Relaxed structures from a DFT study of a Si dangling bond (backed by two Si and one Ge, a centre of the Pb family) near the interface of SiO2 on Si0.75Ge0.25(001) strained to Si

They can include metastable forms and reference structures, such as a clean host or a free molecule. Learned potentials proposed many of the starting structures, and made any amorphous part.

A reaction's end (Ge20H6O69Si113), relaxed in r2SCAN:
208
Lattice="10.8886 0 0 0 10.8886 0 0.5327 0.1803 30.2467" pbc="T T T"
O 8.33 2.702 0.245
O 2.818 8.192 0.155
Si 4.405 4.107 0.633
Si 1.663 7.094 0.598
Si 3.939 9.315 0.63
Si 1.281 1.277 0.704
Si 9.145 9.097 0.743
Si 7.253 1.559 0.761
Si 9.445 3.771 0.838
Si 7.453 7.373 0.755
Si 2.817 5.408 1.845
Si 5.583 8.199 1.94
Si 2.825 0.037 1.966
Si 8.322 5.519 1.962
Si 0.097 8.197 1.963
Si 5.683 2.763 2.05
Si 8.293 10.843 2.092
Si 0.047 2.6 2.179
Si 4.213 1.4 3.322
Si 1.501 4.067 3.316
Si 4.204 6.772 3.257
Si 1.468 9.551 3.339
Si 6.998 4.148 3.393
Si 9.699 6.802 3.372
Si 6.851 9.548 3.406
Si 9.611 1.272 3.519
Si 2.868 8.17 4.649
Si 2.875 2.758 4.708
Ge 5.533 5.444 4.74
Si 8.295 8.185 4.707
Si 8.309 2.754 4.776
Ge 0.138 5.408 4.756
Ge 0.123 10.817 4.839
Ge 5.505 10.908 4.786
Ge 1.515 1.395 6.147
Ge 1.533 6.834 6.125
Ge 6.941 6.839 6.142
Si 4.149 9.499 6.138
Ge 6.925 1.41 6.172
Si 4.188 4.079 6.153
Si 9.658 4.059 6.176
Si 9.605 9.476 6.188
Si 5.543 2.757 7.546
Si 2.865 5.448 7.537
Si 8.299 5.43 7.518
Si 5.537 8.192 7.524
Si 11 8.153 7.527
Si 2.839 10.875 7.529
Si 8.287 10.887 7.542
Si 11.011 2.726 7.554
Si 4.177 1.385 8.869
Si 9.632 1.371 8.913
Si 1.508 4.073 8.889
Si 6.943 4.084 8.897
Si 4.199 6.829 8.911
Si 9.646 6.793 8.877
Si 1.47 9.517 8.885
Si 6.905 9.538 8.889
Si 8.285 8.166 10.211
Si 2.874 2.745 10.27
Si 8.292 2.748 10.29
Ge 5.565 5.433 10.294
Ge 10.998 5.406 10.267
Si 2.845 8.205 10.272
Ge 5.513 10.913 10.266
Ge 10.987 10.862 10.294
Si 9.577 9.48 11.64
Ge 1.523 1.379 11.677
Ge 6.879 1.419 11.699
Si 4.207 4.067 11.706
Si 9.649 4.067 11.7
Ge 1.506 6.798 11.668
Ge 6.968 6.836 11.689
Si 4.153 9.576 11.684
Si 11.029 2.725 13.048
Si 10.923 8.113 12.992
Si 5.55 8.241 12.988
Si 8.204 10.829 12.988
Si 2.906 5.449 13.072
Si 8.326 5.436 13.088
Si 2.841 10.915 13.138
Si 5.522 2.769 13.174
Si 9.584 1.3 14.248
Si 1.397 9.436 14.305
Si 1.552 4.066 14.402
Si 4.242 6.93 14.375
Si 6.853 9.537 14.431
Si 6.97 4.136 14.494
Si 9.648 6.801 14.484
Si 4.18 1.398 14.592
Si 10.884 10.771 15.578
Si 8.353 2.655 15.71
Si 2.831 8.26 15.717
Ge 11.098 5.43 15.809
Ge 5.746 5.745 15.811
Si 8.288 8.248 15.772
Si 3.019 2.986 15.945
Ge 5.52 10.836 15.977
O 1.058 0.932 16.266
Si 10.064 3.641 16.973
Si 7.255 1.157 17.149
Si 4.195 4.627 17.077
Si 1.82 6.633 17.093
Si 9.41 9.782 17.097
Si 3.54 10.014 17.161
Si 0.795 2.03 17.432
O 2.299 2.656 17.446
Ge 6.986 7.15 17.449
O 3.033 5.659 17.631
O 8.342 10.912 17.656
H 4.119 8.675 17.959
H 9.644 4.013 18.336
O 5.008 4.017 18.352
O 1.093 7.236 18.424
O 9.966 8.979 18.42
O 6.772 2.021 18.455
O 11.186 1.222 18.744
Si 5.469 8.458 18.695
Si 6.306 3.428 19.104
O 7.546 4.484 19.143
O 9.589 6.436 19.216
Si 10.63 7.695 19.166
Si 8.011 6.032 19.387
O 5.83 9.885 19.398
O 4.97 7.445 19.875
Si 10.922 1.276 20.333
O 5.838 3.155 20.613
O 9.334 1.232 20.708
O 11.052 8.171 20.654
O 0.68 2.652 20.851
Si 5.608 10.456 20.918
O 4.627 0.837 21.006
O 7.71 6.337 20.967
O 0.696 10.82 20.967
O 3.256 3.023 21.261
Si 4.711 2.389 21.471
Si 4.641 7.681 21.455
O 7.038 10.926 21.466
O 1.59 5.02 21.616
Si 10.924 9.478 21.598
O 3.101 7.283 21.722
Si 8.581 0.291 21.801
Si 1.767 3.397 21.776
O 4.947 9.243 21.774
O 9.339 9.749 21.83
Si 7.073 6.133 22.45
O 5.582 6.751 22.369
Si 2.348 6.107 22.544
O 7.02 4.572 22.9
O 5.226 2.551 23
O 0.756 9.208 23.007
O 8.682 0.987 23.247
O 1.466 2.876 23.273
O 3.472 5.26 23.344
O 1.365 6.75 23.644
O 7.869 6.975 23.578
Si 6.216 3.519 23.848
H 1.922 3.269 24.025
Si 0.716 8.122 24.196
O 10.105 7.792 24.632
Si 8.081 1.212 24.722
O 7.2 2.571 24.707
O 5.341 4.385 24.9
Si 3.915 5.131 24.884
Si 8.649 7.234 24.971
O 7.189 10.799 25.142
O 2.743 4.211 25.535
O 1.501 8.712 25.458
O 4.028 6.582 25.57
O 9.333 1.434 25.722
O 8.744 5.814 25.76
O 7.956 8.364 25.91
O 5.44 8.828 25.942
Si 6.884 9.556 26.149
H 2.912 10.667 26.212
O 0.763 2.686 26.376
Si 4.55 7.664 26.66
Si 2.201 9.478 26.694
Si 2.036 3.567 26.838
Si 10.16 2.228 26.856
O 9.362 3.6 27.211
Si 8.979 5.179 27.232
O 3.272 8.41 27.321
O 3.121 2.618 27.563
O 5.29 4.155 27.65
O 6.925 10.186 27.648
O 1.631 4.78 27.815
O 5.422 6.834 27.754
O 1.086 9.944 27.775
O 10.187 6.024 27.936
O 5.373 1.45 27.968
O 10.349 1.18 28.084
O 7.611 5.347 28.067
Si 4.569 2.823 28.247
Si 6.027 5.443 28.331
Si 6.154 0.237 28.719
Si 0.588 5.529 28.792
Si 11.021 10.765 28.793
O 9.912 9.749 29.41
O 1.389 6.736 29.507
O 5.102 10.2 29.534
H 7.701 7.324 29.566
O 7.224 0.94 29.697
O 4.415 3.12 29.834
O 10.927 4.454 29.857
O 5.763 5.366 29.935
H 2.336 2.412 29.971
O 0.962 0.347 30.093

A reaction's end (Ge20H6O69Si113), relaxed in HSE06:
208
Lattice="10.8886 0 0 0 10.8886 0 0.5327 0.1803 30.2467" pbc="T T T"
O 2.827 8.185 0.179
O 8.329 2.706 0.273
Si 4.415 4.116 0.641
Si 1.673 7.088 0.615
Si 1.287 1.269 0.716
Si 3.945 9.309 0.651
Si 7.254 1.559 0.776
Si 7.466 7.374 0.782
Si 9.158 9.101 0.76
Si 9.446 3.769 0.86
Si 2.83 5.411 1.862
Si 2.822 0.025 1.981
Si 8.326 5.517 1.985
Si 0.103 8.191 1.975
Si 5.59 8.196 1.957
Si 5.682 2.761 2.058
Si 8.296 10.844 2.104
Si 0.054 2.593 2.188
Si 4.211 1.398 3.327
Si 1.509 4.063 3.32
Si 4.211 6.774 3.271
Si 6.998 4.144 3.402
Si 9.703 6.802 3.384
Si 1.471 9.543 3.353
Si 6.857 9.546 3.414
Si 9.614 1.272 3.527
Si 2.878 2.756 4.713
Ge 5.536 5.441 4.749
Si 2.873 8.168 4.658
Si 8.3 8.184 4.712
Si 8.311 2.753 4.781
Ge 0.145 5.404 4.76
Ge 0.123 10.813 4.846
Ge 5.506 10.907 4.789
Ge 1.536 6.831 6.131
Ge 6.945 6.838 6.147
Si 4.151 9.498 6.142
Ge 1.517 1.394 6.151
Ge 6.927 1.408 6.175
Si 4.188 4.076 6.159
Si 9.661 4.056 6.178
Si 9.605 9.473 6.194
Si 5.544 2.756 7.547
Si 2.868 5.444 7.54
Si 8.303 5.427 7.518
Si 5.538 8.191 7.526
Si 11.001 8.151 7.527
Si 2.842 10.872 7.53
Si 8.287 10.884 7.543
Si 11.01 2.724 7.555
Si 4.178 1.385 8.866
Si 9.63 1.37 8.91
Si 1.509 4.07 8.887
Si 6.945 4.082 8.893
Si 4.199 6.829 8.909
Si 9.646 6.792 8.874
Si 1.472 9.513 8.88
Si 6.906 9.536 8.887
Si 8.285 8.164 10.203
Si 2.875 2.744 10.263
Si 8.291 2.745 10.284
Ge 5.566 5.43 10.286
Ge 10.998 5.406 10.262
Si 2.844 8.204 10.267
Ge 5.514 10.912 10.262
Ge 10.987 10.86 10.286
Si 9.576 9.478 11.629
Ge 1.524 1.375 11.667
Ge 6.878 1.419 11.697
Si 4.207 4.065 11.696
Si 9.646 4.066 11.69
Ge 1.506 6.797 11.665
Ge 6.967 6.835 11.681
Si 4.149 9.575 11.676
Si 11.027 2.724 13.031
Si 10.919 8.114 12.983
Si 5.544 8.239 12.974
Si 8.207 10.823 12.978
Si 2.908 5.446 13.062
Si 8.323 5.433 13.076
Si 2.84 10.911 13.129
Si 5.516 2.768 13.167
Si 9.589 1.299 14.23
Si 1.395 9.435 14.295
Si 1.55 4.06 14.382
Si 4.24 6.929 14.362
Si 6.849 9.531 14.413
Si 6.965 4.135 14.477
Si 9.641 6.801 14.467
Si 4.176 1.393 14.581
Si 10.88 10.771 15.564
Si 8.352 2.652 15.678
Si 2.831 8.258 15.703
Ge 11.098 5.429 15.779
Ge 5.746 5.748 15.798
Si 8.274 8.239 15.756
Si 3.008 2.98 15.928
Ge 5.524 10.828 15.958
O 1.044 0.915 16.282
Si 10.058 3.643 16.938
Si 7.258 1.16 17.121
Si 4.188 4.622 17.055
Si 1.816 6.629 17.072
Si 9.398 9.776 17.067
Si 3.541 10.016 17.142
Si 0.785 2.037 17.422
O 2.288 2.656 17.423
Ge 6.975 7.152 17.444
O 3.027 5.654 17.605
O 8.34 10.912 17.624
H 4.104 8.653 17.932
O 5.008 4.016 18.325
H 9.619 4.03 18.289
O 6.777 2.035 18.417
O 1.079 7.228 18.397
O 9.96 8.968 18.38
Si 5.449 8.468 18.682
O 11.173 1.266 18.752
Si 6.301 3.428 19.081
O 7.536 4.489 19.137
Si 10.623 7.697 19.14
O 9.58 6.442 19.208
Si 8.008 6.031 19.386
O 5.802 9.893 19.387
O 4.96 7.456 19.865
Si 10.914 1.294 20.339
O 5.824 3.142 20.582
O 11.052 8.191 20.618
O 9.33 1.244 20.72
O 0.67 2.66 20.876
Si 5.6 10.454 20.91
O 4.62 0.832 21.009
O 7.719 6.328 20.968
O 0.69 10.832 20.951
O 3.249 3.02 21.256
Si 4.642 7.683 21.445
O 7.037 10.915 21.444
Si 4.704 2.387 21.456
O 1.592 5.018 21.637
Si 10.922 9.487 21.573
O 3.108 7.275 21.719
Si 8.574 0.286 21.794
Si 1.769 3.397 21.789
O 4.944 9.243 21.766
O 9.339 9.751 21.806
Si 7.077 6.134 22.448
O 5.592 6.762 22.354
Si 2.35 6.113 22.552
O 7.007 4.577 22.899
O 5.224 2.556 22.979
O 0.753 9.213 22.979
O 8.665 0.959 23.249
O 1.486 2.869 23.285
O 3.469 5.272 23.359
O 1.368 6.77 23.641
O 7.869 6.966 23.585
Si 6.206 3.516 23.837
H 1.931 3.269 24.037
Si 0.712 8.141 24.179
O 10.101 7.811 24.611
Si 8.075 1.212 24.721
O 7.193 2.565 24.686
O 5.327 4.362 24.898
Si 3.914 5.127 24.894
Si 8.655 7.245 24.969
O 7.185 10.809 25.167
O 1.489 8.743 25.437
O 2.736 4.219 25.548
O 4.048 6.574 25.579
O 9.331 1.455 25.708
O 8.773 5.837 25.771
O 7.96 8.377 25.902
O 5.446 8.823 25.963
Si 6.885 9.56 26.164
H 2.911 10.675 26.218
O 0.767 2.684 26.39
Si 4.549 7.66 26.668
Si 2.194 9.485 26.685
Si 2.035 3.569 26.85
Si 10.158 2.231 26.851
O 9.368 3.608 27.207
Si 8.989 5.188 27.237
O 3.259 8.406 27.301
O 3.129 2.631 27.571
O 5.309 4.15 27.662
O 6.917 10.187 27.663
O 1.622 4.772 27.831
O 5.407 6.829 27.771
O 1.079 9.943 27.768
O 5.366 1.449 27.998
O 10.191 6.02 27.96
O 10.335 1.168 28.067
O 7.613 5.363 28.056
Si 4.573 2.83 28.261
Si 6.034 5.444 28.337
Si 6.155 0.237 28.74
Si 0.59 5.523 28.813
Si 11.021 10.767 28.787
O 9.927 9.753 29.429
O 1.401 6.719 29.531
H 7.718 7.315 29.595
O 5.114 10.201 29.564
O 7.225 0.942 29.713
O 4.409 3.142 29.841
O 10.926 4.456 29.881
O 5.781 5.364 29.941
H 2.38 2.407 30.011
O 0.971 0.37 30.071
